Relaxed structures: amorphous Si40Al31Hf29 oxynitride with 50% N

A learned potential made each cell by melting and quenching, and DFT then relaxed it at 0 K.

A cell of the glass, with its volume free (Al13Hf12N31O31Si17), relaxed in r2SCAN+rVV10:
104
Lattice="10.7855 0 0 0 10.7855 0 0 0 10.7855" pbc="T T T"
Al 5.739 0.201 0.108
Al 9.518 1.805 0.146
N 7.076 9.604 0.125
Si 8.743 9.575 0.468
O 9.023 6.613 0.582
O 1.484 10.409 0.643
O 6.182 1.839 0.723
Si 5.804 8.524 0.675
O 9.375 0.212 0.916
N 0.695 4.428 0.863
O 3.786 5.13 0.917
N 6.509 4.409 0.992
N 4.637 9.722 0.996
Hf 1.849 6.156 1.28
O 9.564 2.735 1.602
Si 6.164 2.997 1.986
O 8.922 8.846 1.976
Hf 2.795 9.776 1.965
O 6.181 7.786 2.129
Si 0.107 3.478 2.159
Al 6.517 5.904 2.173
Al 9.292 7.093 2.205
O 1.326 2.462 2.506
Si 3.877 4.582 2.489
O 0.234 6.958 2.511
N 4.488 2.986 2.572
N 2.703 7.718 2.66
O 2.392 4.996 2.933
O 0.894 9.424 3.017
N 5.809 0.668 3.08
N 8.071 6.177 3.217
N 2.896 0.569 3.318
N 7.179 3.086 3.336
N 4.993 5.656 3.314
Hf 9.823 10.341 3.34
Si 4.365 1.464 3.393
Hf 6.371 9.548 3.393
O 10.403 4.221 3.509
Si 1.208 7.896 3.499
Si 1.579 1.586 3.843
Al 4.084 7.332 3.813
O 0.128 0.977 4.196
Hf 8.574 4.21 4.173
N 8.002 0.023 4.325
N 4.632 9.057 4.358
N 9.72 8.866 4.703
Hf 6.804 1.629 4.841
Si 7.835 6.787 4.813
N 4.573 1.428 5.148
O 2.135 2.482 5.118
N 1.172 7.422 5.127
N 7.074 8.256 5.083
Al 5.059 5.19 5.155
Al 3.753 10.439 5.299
O 6.879 5.464 5.388
N 3.965 6.701 5.625
N 9.224 6.356 5.736
Si 10.365 7.704 5.74
O 8.223 3.089 5.812
O 2.142 10.339 5.923
Si 3.533 2.48 6.05
Si 2.299 6.563 6.142
Hf 8.486 9.87 6.144
O 1.679 5.051 6.177
N 4.477 3.875 6.261
Hf 5.513 8.155 6.379
O 4.816 10.056 6.804
N 7.162 0.943 6.858
Al 1.465 0.48 7.179
O 10.152 8.464 7.197
N 10.087 0.378 7.294
Hf 8.207 5.301 7.318
Al 0.775 4.301 7.39
N 2.936 1.741 7.525
O 9.887 3.882 7.478
O 6.531 6.764 7.54
Hf 8.839 2.006 7.58
O 2.034 7.199 7.614
N 7.032 9.305 7.734
Si 6.081 10.724 7.725
Al 4.861 4.372 7.96
O 6.662 4.254 8.249
Al 10.429 9.671 8.457
O 4.015 5.653 8.768
N 8.89 6.392 8.8
Si 3.966 1.633 8.907
O 1.26 10.471 8.855
N 1.537 4.481 8.987
N 5.327 0.581 9.1
Al 2.132 6.31 9.089
Hf 7.341 7.821 9.091
O 4.684 3.09 9.212
N 8.365 2.225 9.573
N 9.505 8.817 9.892
Hf 6.694 3.266 10.038
Si 9.835 7.044 10.034
O 0.623 6.781 10.15
Si 1.534 0.657 10.21
O 3.033 1.284 10.195
N 0.464 1.985 10.178
Si 0.937 3.61 10.236
Al 4.42 6.164 10.384
N 5.834 7.245 10.387
O 2.91 7.068 10.544

A cell of the glass, with its volume free (Al13Hf12N31O31Si17), relaxed in r2SCAN+rVV10:
104
Lattice="10.7654 0 0 0 10.7654 0 0 0 10.7654" pbc="T T T"
O 4.621 5.63 0.09
Al 4.909 3.89 0.241
N 6.437 2.907 0.277
N 7.207 6.404 0.447
Al 1.794 8.761 0.573
Si 9.674 10.165 0.762
N 9.244 2.667 0.899
O 4.999 8.123 0.997
N 3.155 3.829 1.074
Al 1.773 0.775 1.248
Hf 2.731 5.912 1.188
N 2.927 10.091 1.298
Si 7.615 2.938 1.47
O 0.413 10.274 1.458
Al 10.595 6.455 1.568
Si 4.504 9.666 1.631
O 5.766 10.611 1.584
O 0.654 4.897 1.697
O 8.422 10.318 1.659
Al 10.627 3.319 1.964
Si 7.553 5.945 2.03
N 1.126 7.674 1.969
N 1.317 2.14 2.548
N 7.67 4.321 2.486
O 9.084 6.68 2.475
Si 5.144 7.349 2.552
Al 2.92 3.113 2.708
Al 7.062 0.035 2.775
O 7.534 1.814 2.756
N 3.956 6.183 2.774
O 4.346 2.186 2.961
N 6.668 6.961 3.108
O 4.581 8.821 3.135
Hf 0.878 9.326 3.419
O 9.946 3.044 3.669
N 10.51 0.363 3.957
Si 0.385 1.892 4.025
Al 8.047 3.208 3.963
O 2.825 4.193 4.234
N 7.84 9.665 4.183
Hf 8.322 7.617 4.282
N 5.583 0.189 4.416
Si 5.022 1.761 4.359
Al 4.026 5.643 4.537
N 2.36 9.856 4.624
O 6.345 2.761 4.705
Si 9.274 10.44 4.844
N 10.15 8.872 4.858
Hf 4.236 9.318 5.113
N 1.277 2.107 5.456
Si 2.647 3.143 5.541
N 9.827 6.504 5.538
N 4.291 7.29 5.515
N 3.995 2.132 5.628
Al 6.889 10.545 5.615
N 8.122 4.047 5.701
N 5.348 4.982 5.713
O 7.127 7.219 5.93
N 8.433 0.728 5.963
Si 6.439 3.755 6.076
Si 9.338 5.096 6.342
Si 5.586 6.541 6.326
Si 10.423 7.947 6.272
Hf 1.662 10.749 6.41
O 5.909 9.559 6.765
N 2.601 3.908 7.028
N 10.382 3.96 6.955
N 0.943 8.739 7.135
O 3.449 9.697 7.165
Hf 8.643 2.326 7.308
O 9.209 8.431 7.391
N 10.685 0.644 7.531
N 6.483 2.873 7.546
Hf 4.271 2.223 7.718
Al 7.764 7.306 7.668
O 2.503 1.223 7.78
Hf 0.888 2.54 7.773
O 8.771 5.789 7.858
O 6.052 6.544 7.918
O 1.083 6.234 8.066
Si 4.906 9.941 8.057
Si 2.374 5.126 8.158
O 3.536 6.24 8.303
Hf 2.493 8.006 8.452
Hf 10.411 9.732 8.594
N 5.235 0.644 8.686
Hf 10.389 4.985 9.028
N 9.98 2.947 9.053
O 4.562 8.677 9.058
O 7.996 1.455 9.245
O 7.474 8.03 9.254
Al 6.304 1.973 9.443
N 1.615 4.215 9.435
N 4.125 3.122 9.529
O 1.343 9.314 9.66
Hf 5.628 7.067 9.937
Si 9.306 1.942 10.16
O 9.981 0.424 10.267
Si 2.623 3.136 10.338
O 2.568 7.35 10.497
Al 8.535 7.393 10.502
O 1.766 1.772 10.581
O 9.954 6.263 10.601
O 9.606 8.815 10.616

A cell of the glass, with its volume free (Al12Hf12N30O29Si16), relaxed in r2SCAN+rVV10:
99
Lattice="10.5261 0 0 0 10.5261 0 0 0 10.5261" pbc="T T T"
O 1.649 4.406 0.029
O 10.296 2.42 0.09
Hf 3.929 5.012 0.134
Hf 2.018 0.087 0.168
Hf 5.556 1.477 0.486
N 0.877 7.391 0.521
O 4.52 3.199 0.782
O 5.781 5.783 0.913
N 8.481 6.573 0.923
Si 0.905 3.248 0.965
N 0.149 10.243 1.082
Hf 9.187 1.017 1.247
O 7.755 9.068 1.274
O 2.011 2.161 1.465
Al 3.739 8.11 1.607
O 7.597 2.961 1.772
N 2.587 9.437 2.015
O 10.473 3.956 2.105
O 3.455 6.326 2.059
Si 8.171 7.752 2.193
Hf 0.611 8.599 2.22
N 5.713 0.724 2.309
Hf 8.416 4.811 2.331
N 5.286 8.365 2.546
Hf 5.56 6.452 2.859
Al 2.94 2.487 3.011
N 8.741 0.966 3.212
N 2.409 4.181 3.34
N 7.464 6.606 3.309
N 9.247 8.517 3.294
Si 5.504 9.864 3.363
Hf 6.934 1.973 3.463
Si 2.856 5.762 3.494
Si 2.677 10.026 3.626
Al 0.654 4.738 3.746
O 4.657 2.723 3.763
O 9.573 5.427 3.771
N 2.175 1.121 4.027
N 1.483 6.595 3.973
Si 8.646 9.978 4.021
O 7.275 4.009 4.145
O 6.96 9.937 4.206
O 4.325 5.774 4.339
N 1.302 9.237 4.344
N 4.187 10.038 4.413
Hf 8.642 6.626 5.242
Si 1.273 7.766 5.234
Al 0.87 0.354 5.282
Hf 4.341 3.896 5.331
O 0.579 4.132 5.35
Al 3.45 0.971 5.508
N 9.497 10.254 5.492
Si 7.405 3.861 5.837
N 7.493 2.095 5.882
O 10.258 7.625 5.986
O 2.838 2.729 6.056
Al 9.112 1.336 6.216
O 4.955 1.505 6.179
O 0.274 1.797 6.364
Si 1.68 3.841 6.427
O 2.868 5.088 6.421
O 2.222 0.129 6.527
N 5.915 4.288 6.524
N 8.584 4.886 6.488
N 7.519 7.749 6.509
N 2.417 7.783 6.486
Si 6.316 1.187 6.916
O 6.901 10.178 7.12
Hf 8.851 9.058 7.206
Si 3.177 6.507 7.285
N 4.867 6.72 7.46
Al 5.965 8.307 7.463
Al 2.734 9.311 7.487
Si 5.715 5.294 7.905
O 4.479 9.339 7.857
O 9.112 0.8 7.979
N 1.122 3.825 7.989
Si 8.655 4.887 8.241
O 6.278 1.868 8.416
Hf 0.303 2.055 8.437
O 8.81 3.232 8.628
N 7.162 5.514 8.814
N 2.268 6.247 8.804
Al 7.924 1.729 8.944
O 4.652 4.58 8.954
Si 1.029 5.107 9.049
N 9.962 5.675 9.06
N 2.018 9.191 9.186
O 1.882 1.426 9.278
N 9.031 8.674 9.275
N 6.375 8.406 9.55
Al 4.614 9.019 9.615
Si 2.132 7.639 9.89
Al 9.777 7.184 10.138
Si 7.713 9.351 10.14
Al 6.897 6.631 10.246
O 4.285 0.077 10.432
N 7.625 0.612 10.374
N 3.776 7.581 10.423

A cell of the glass, with its volume free (Al13Hf11N29O30Si16), relaxed in r2SCAN+rVV10:
99
Lattice="10.46 0 0 0 10.46 0 0 0 10.46" pbc="T T T"
Al 0.601 2.514 0.046
O 5.198 6.441 0.032
Si 4.433 2.338 0.323
O 9.455 3.152 0.327
Hf 9.194 9.906 0.253
O 2.795 6.236 0.673
Hf 5.587 10.13 0.967
N 7.337 4.092 1.149
Si 4.108 6.979 1.09
O 4.161 8.631 1.144
Si 2.424 0.505 1.239
O 10.402 0.704 1.174
Al 9.139 7.106 1.271
N 4.343 3.633 1.469
O 7.202 7.055 1.459
N 4.041 1.013 1.555
N 1.773 2.22 1.594
Si 8.954 4.025 1.64
O 7.561 9.809 1.659
N 9.86 5.52 1.784
O 9.969 8.539 1.938
Al 5.998 3.847 2.337
Si 2.905 3.377 2.43
N 1.998 9.821 2.46
Al 0.239 1.707 2.584
N 4.599 6.778 2.742
O 1.546 7.244 2.836
N 9.314 2.906 2.909
Si 0.703 5.775 2.875
N 2.047 4.749 2.965
Si 6.375 6.663 2.968
Si 0.761 8.764 2.972
N 5.532 10.013 3.126
O 6.264 2.28 3.242
Si 7.176 9.616 3.329
Al 4.718 1.292 3.411
Hf 3.739 8.973 3.394
N 6.534 5.102 3.645
Al 3.159 6.119 3.832
Al 7.912 2.069 3.917
N 7.096 7.923 3.924
N 3.554 2.743 3.978
N 8.13 0.263 4.168
O 0.778 1.821 4.25
N 0.063 5.776 4.469
N 0.227 8.971 4.542
O 3.615 0.2 4.617
Hf 10.285 3.771 4.723
O 3.209 7.663 4.874
Si 6.975 4.552 5.255
Al 9.352 10.005 5.296
N 8.28 3.301 5.364
Si 4.014 3.693 5.383
O 3.407 5.235 5.363
Hf 2.25 1.317 5.484
Si 7.221 7.631 5.647
Hf 10.251 7.32 5.738
N 5.615 3.715 5.94
N 7.603 5.98 6.046
O 8.558 8.529 6.035
O 6.011 8.292 6.477
N 3.274 2.741 6.634
N 0.439 3.408 6.563
N 9.889 0.584 6.664
Hf 3.016 6.961 6.883
N 1.223 7.804 7.133
Hf 9.111 2.449 7.213
O 2.046 0.251 7.348
O 7.062 1.804 7.739
Hf 5.134 2.597 7.75
Al 8.202 5.728 7.814
O 9.557 6.823 7.769
O 4.706 6.327 7.925
Si 0.468 0.376 7.96
O 4.884 0.49 8.069
Hf 1.821 3.391 8.068
O 2.323 5.401 8.134
Al 5.467 8.049 8.111
O 3.731 8.556 8.066
O 8.53 4.073 8.375
Si 0.197 7.799 8.534
Al 3.321 10.214 8.543
N 0.438 1.829 8.819
Al 6.562 0.413 8.864
N 6.973 6.548 8.864
O 0.048 9.483 8.886
N 5.787 3.981 9.097
Si 5.579 5.603 9.112
O 3.538 2.493 9.378
O 8.215 0.765 9.63
N 6.232 9.051 9.596
Al 1.803 5.714 9.847
O 0.794 7.1 9.825
Hf 7.492 2.977 9.913
O 1.297 4.066 9.981
Si 7.192 7.656 10.116
O 2.523 10.456 10.13
N 8.819 7.962 10.177
N 5.912 1.528 10.351

A cell of the glass, with its volume free (Al12Hf12N30O29Si16), relaxed in r2SCAN+rVV10:
99
Lattice="10.6439 0 0 0 10.6439 0 0 0 10.6439" pbc="T T T"
O 8.993 3.966 0.054
Al 7.465 3.073 0.259
Al 3.476 9.614 0.277
Si 8.974 0.264 0.409
N 4.115 7.893 0.363
O 0.439 5.257 0.581
Si 8.237 8 0.567
N 5.029 10.625 0.606
O 3.284 4.576 0.78
Hf 2.652 6.382 0.828
O 9.818 7.324 0.85
Hf 10.62 3.127 0.95
O 3.936 2.153 1.095
N 8.066 9.617 1.065
O 9.649 1.44 1.286
N 7.099 7.011 1.439
Al 5.373 7.766 1.746
Si 4.082 0.713 1.85
Si 10.571 6.243 1.845
N 2.664 10.354 1.779
Si 3.388 3.427 1.864
O 7.256 2.925 1.99
O 1.827 2.959 2.339
O 4.288 6.447 2.459
N 1.397 6.487 2.604
O 0.215 9.117 2.689
N 9.317 5.756 2.868
Si 7.741 6.529 2.942
Al 7.446 9.612 2.85
N 5.693 9.065 3.003
Si 1.587 9.951 3.03
O 10.132 3.125 3.079
N 4.421 3.803 3.186
N 4.33 1.009 3.526
N 8.398 0.361 3.628
Si 4.878 5.415 3.583
O 8.263 8.049 3.56
Hf 8.072 2.425 3.659
Si 0.968 2.494 3.721
N 0.817 0.755 3.834
Al 9.999 8.111 3.829
N 6.497 5.906 3.969
N 2.508 8.831 4.064
Si 4.794 2.466 4.245
Al 10.224 4.702 4.157
Hf 4.357 9.691 4.364
Si 9.874 0.238 4.455
Hf 2.179 6.916 4.563
N 6.39 2.423 4.832
N 1.095 3.722 4.872
O 10.611 6.778 4.932
O 8.793 4.197 5.071
N 4.025 5.792 5.066
O 10.048 9.372 5.141
O 9.594 1.536 5.49
N 3.979 2.806 5.823
Hf 6.088 6.686 5.876
O 5.546 8.667 5.915
Si 3.911 4.574 6.336
N 3.52 10.42 6.276
N 7.947 6.928 6.631
N 1.847 7.439 6.631
Al 1.445 3.377 6.664
Hf 10.358 7.966 6.744
Hf 6.078 2.7 6.796
Si 3.506 1.371 6.882
Hf 8.939 5.092 6.877
Si 9.459 2.164 6.971
N 5.535 4.723 7.035
O 7.996 2.774 7.249
N 2.491 4.78 7.211
Al 2.406 9.139 7.224
O 10.389 3.459 7.27
Al 5.012 9.766 7.288
N 2.01 1.826 7.467
O 8.788 9.185 7.644
N 0.697 9.555 7.74
N 5.059 1.156 7.823
N 10.565 6.097 7.946
Si 1.751 6.181 7.879
O 9.799 1.03 8.021
O 3.898 8.631 8.07
Al 7.421 8.046 8.205
Si 9.891 10.058 8.435
O 6.35 9.508 8.525
O 8.037 5.047 8.61
O 5.749 6.761 8.691
Al 6.249 5.044 8.782
Hf 1.297 0.882 9.151
Al 4.142 7.374 9.23
N 2.457 6.562 9.375
O 2.785 10.396 9.535
N 8.316 7.485 9.635
Hf 5.988 0.521 9.653
O 6.197 3.615 9.808
Hf 9.525 5.872 9.789
N 10.163 10.322 10.038
O 1.131 2.49 10.236
O 7.737 1.312 10.308

A cell of the glass, with its volume free (Al13Hf11N29O30Si16), relaxed in r2SCAN+rVV10:
99
Lattice="10.6476 0 0 0 10.6476 0 0 0 10.6476" pbc="T T T"
O 1.869 8.587 0.003
N 5.356 1.927 0.306
N 5.342 4.792 0.431
Si 1.696 7.139 0.64
N 2.866 3.151 0.739
O 10.644 6.701 0.734
Si 4.519 3.324 0.795
N 8.203 10.538 0.883
N 4.402 9.912 0.983
Al 5.503 8.484 1.146
N 8.69 2.85 1.204
Hf 7.164 1.548 1.343
O 2.084 0.636 1.81
Al 1.701 2.481 1.942
Al 5.498 5.337 2.186
N 6.962 8.665 2.239
Si 3.465 10.487 2.239
N 0.408 4.123 2.339
N 1.962 6.89 2.324
Si 9.731 3.008 2.481
Al 0.362 5.956 2.463
N 4.83 7.185 2.522
Si 8.085 9.928 2.49
O 4.867 3.597 2.618
N 0.146 1.712 2.91
O 4.361 1.015 2.958
N 7.009 5.792 3.096
Si 3.236 7.623 3.243
Hf 0.662 10.379 3.17
N 7.44 0.793 3.251
Si 6.504 7.42 3.269
N 2.789 9.341 3.322
N 9.501 9.371 3.32
Si 4.173 2.455 3.632
O 2.558 2.753 3.607
N 9.073 3.403 4.061
Al 8.375 5.145 4.109
N 9.877 6.369 4.054
Hf 0.773 3.255 4.454
Al 8.05 1.897 4.601
Al 9.055 8.067 4.552
O 7.174 8.009 4.689
N 3.445 7.365 4.93
O 4.777 2.398 5.079
N 1.627 5.008 5.128
N 0.896 10.568 5.186
Si 0.326 6.084 5.377
O 4.976 10.014 5.358
Hf 3.002 9.417 5.61
O 5.073 4.895 5.669
O 7.739 5.369 5.804
O 7.076 2.938 5.859
O 0.797 7.551 5.912
N 8.588 0.777 6.02
Al 4.711 1.019 6.13
Hf 3.357 5.795 6.073
Hf 6.864 9.628 6.079
Si 6.457 4.41 6.244
Al 9.993 10.285 6.225
N 9.042 8.702 6.32
O 0.857 2.511 6.373
N 3.037 0.743 6.527
Si 1.436 0.949 6.486
O 10.195 5.349 6.623
O 6.136 0.796 7.12
Al 8.589 5.218 7.433
O 6.259 8.477 7.444
Hf 7.797 1.814 7.52
Si 1.358 7.646 7.495
O 0.414 0.259 7.618
N 2.442 8.884 7.571
N 1.998 6.099 7.748
Hf 0.912 4.109 7.845
O 9.026 3.502 7.922
O 6.712 4.522 7.869
Si 9.068 8.211 7.976
O 0.044 8.02 8.443
O 4.558 6.003 8.481
N 8.426 6.725 8.515
N 2.832 3.873 8.551
N 8.372 9.466 8.907
Si 3.086 5.505 8.979
Al 6.565 8.988 9.079
Hf 1.647 10.01 9.25
O 8.532 1.45 9.432
O 0.658 2.597 9.407
O 10.597 4.991 9.382
O 5.731 10.406 9.485
N 3.061 0.762 9.62
Hf 6.316 5.759 9.575
Al 2.45 2.496 9.729
Hf 9.468 3.302 9.991
Al 9.515 6.212 9.996
Si 9.009 10.556 10.056
O 10.593 10.512 10.249
O 8.221 5.019 10.35
O 6.107 7.707 10.27
Si 4.578 0.46 10.358
O 2.577 6.091 10.409
